Relaxed structures from a DFT study of the Ru adatom on Al-terminated CsCl-type RuAl(100)

They can include metastable forms and reference structures, such as a clean host or a free molecule. Learned potentials proposed many of the starting structures, and made any amorphous part.

A slab (Al64Ru49), relaxed in r2SCAN with the first 48 atoms held:
113
Lattice="11.9321 0 0 0 11.9321 0 0 0 24" pbc="T T F"
Al 1.491 1.491 6.5
Al 4.474 1.491 6.5
Al 7.458 1.491 6.5
Al 10.441 1.491 6.5
Al 1.491 4.474 6.5
Al 4.474 4.474 6.5
Al 7.458 4.474 6.5
Al 10.441 4.474 6.5
Al 1.491 7.458 6.5
Al 4.474 7.458 6.5
Al 7.458 7.458 6.5
Al 10.441 7.458 6.5
Al 1.491 10.441 6.5
Al 4.474 10.441 6.5
Al 7.458 10.441 6.5
Al 10.441 10.441 6.5
Ru 0 0 7.992
Ru 2.983 0 7.992
Ru 5.966 0 7.992
Ru 8.949 0 7.992
Ru 0 2.983 7.992
Ru 2.983 2.983 7.992
Ru 5.966 2.983 7.992
Ru 8.949 2.983 7.992
Ru 0 5.966 7.992
Ru 2.983 5.966 7.992
Ru 5.966 5.966 7.992
Ru 8.949 5.966 7.992
Ru 0 8.949 7.992
Ru 2.983 8.949 7.992
Ru 5.966 8.949 7.992
Ru 8.949 8.949 7.992
Al 1.491 1.491 9.483
Al 4.474 1.491 9.483
Al 7.458 1.491 9.483
Al 10.441 1.491 9.483
Al 1.491 4.474 9.483
Al 4.474 4.474 9.483
Al 7.458 4.474 9.483
Al 10.441 4.474 9.483
Al 1.491 7.458 9.483
Al 4.474 7.458 9.483
Al 7.458 7.458 9.483
Al 10.441 7.458 9.483
Al 1.491 10.441 9.483
Al 4.474 10.441 9.483
Al 7.458 10.441 9.483
Al 10.441 10.441 9.483
Ru 0 2.983 10.944
Ru 2.987 2.983 10.965
Ru 5.966 2.983 10.975
Ru 8.945 2.983 10.965
Ru 0 5.97 10.964
Ru 2.986 5.969 10.969
Ru 5.966 5.97 10.975
Ru 8.946 5.969 10.969
Ru 0 8.949 10.975
Ru 2.987 8.949 10.975
Ru 5.966 8.949 10.983
Ru 8.945 8.949 10.975
Ru 0 11.928 10.965
Ru 2.986 11.929 10.969
Ru 5.966 11.928 10.975
Ru 8.946 11.929 10.969
Al 1.504 1.479 12.429
Al 4.475 1.485 12.441
Al 7.457 1.485 12.441
Al 10.428 1.479 12.429
Al 1.504 4.487 12.429
Al 4.475 4.481 12.441
Al 7.457 4.481 12.441
Al 10.428 4.487 12.429
Al 1.498 7.458 12.441
Al 10.434 7.458 12.441
Al 1.498 10.44 12.441
Al 10.434 10.44 12.441
Al 4.467 7.45 12.456
Al 7.465 7.45 12.456
Al 4.467 10.448 12.457
Al 7.465 10.448 12.457
Ru 0 2.983 13.814
Ru 0 0.011 13.968
Ru 2.956 0.027 14.037
Ru 5.966 0.004 14.009
Ru 8.976 0.027 14.037
Ru 2.972 2.983 13.968
Ru 5.966 2.983 14.008
Ru 8.96 2.983 13.968
Ru 2.956 5.939 14.037
Ru 8.976 5.939 14.037
Ru 0 5.955 13.968
Ru 5.966 5.962 14.009
Ru 0 8.949 14.008
Ru 2.978 8.949 14.009
Ru 5.966 8.949 14.021
Ru 8.954 8.949 14.009
Al 4.462 1.503 15.236
Al 7.47 1.503 15.236
Al 4.462 4.463 15.236
Al 7.47 4.463 15.236
Al 1.48 7.445 15.236
Al 4.461 7.444 15.24
Al 7.471 7.444 15.24
Al 10.452 7.445 15.236
Al 1.481 10.453 15.236
Al 4.461 10.454 15.241
Al 7.471 10.454 15.24
Al 10.452 10.453 15.236
Al 1.405 1.578 15.351
Al 10.527 1.578 15.351
Al 1.406 4.388 15.351
Al 10.527 4.388 15.351
Ru 0 2.984 16.794
